Relaxed structures: Fm-3m Cu(100) on I4/mmm WSi2(001)

8 cells of Cu(100) on 5 of WSi2(001), with [010] along [120]; the film is strained by +0.4% and +0.4% in the plane and −0.4% along its normal. The learned potential PET-MAD placed the film on the substrate, for up to three pairs of terminations. DFT then relaxed up to 6 Å on each side of the interface, with the rest of the substrate held and the rest of the film rigid, and the same atoms of each slab alone.

The strained slab of Fm-3m Cu(100) alone (Cu56), relaxed in r2SCAN+rVV10:
56
Lattice="3.2036 6.4072 0 -6.4072 3.2036 0 0 0 24" pbc="T T F"
Cu -3.062 1.74 6.683
Cu -0.659 2.541 6.683
Cu -6.267 3.341 6.683
Cu -3.864 4.142 6.683
Cu -1.462 4.943 6.683
Cu 0.941 5.744 6.683
Cu -4.663 6.546 6.683
Cu -2.261 7.346 6.682
Cu -1.461 0.938 8.418
Cu -4.664 2.541 8.418
Cu -2.262 3.342 8.418
Cu 0.141 4.143 8.418
Cu -5.465 4.943 8.418
Cu -3.062 5.744 8.418
Cu -0.66 6.545 8.418
Cu -3.863 8.147 8.418
Cu -3.062 1.74 10.218
Cu -0.659 2.541 10.218
Cu -6.266 3.342 10.218
Cu -3.864 4.143 10.218
Cu -1.461 4.943 10.218
Cu 0.942 5.745 10.218
Cu -4.664 6.546 10.218
Cu -2.261 7.346 10.218
Cu -1.46 0.939 12.001
Cu -4.664 2.541 12.001
Cu -2.261 3.342 12.001
Cu 0.142 4.143 12.001
Cu -5.465 4.944 12.001
Cu -3.062 5.745 12.001
Cu -0.659 6.546 12.001
Cu -3.863 8.147 12.001
Cu -3.062 1.741 13.746
Cu -0.659 2.542 13.746
Cu -6.265 3.343 13.746
Cu -3.863 4.144 13.746
Cu -1.46 4.945 13.746
Cu 0.943 5.746 13.746
Cu -4.663 6.547 13.746
Cu -2.261 7.348 13.746
Cu -1.462 0.939 15.516
Cu -4.665 2.541 15.516
Cu -2.263 3.341 15.516
Cu 0.14 4.142 15.516
Cu -5.466 4.943 15.516
Cu -3.063 5.744 15.516
Cu -0.661 6.545 15.516
Cu -3.864 8.147 15.516
Cu -3.064 1.74 17.226
Cu -0.661 2.541 17.226
Cu -6.268 3.342 17.226
Cu -3.865 4.143 17.226
Cu -1.462 4.944 17.226
Cu 0.941 5.745 17.226
Cu -4.666 6.546 17.226
Cu -2.263 7.347 17.226
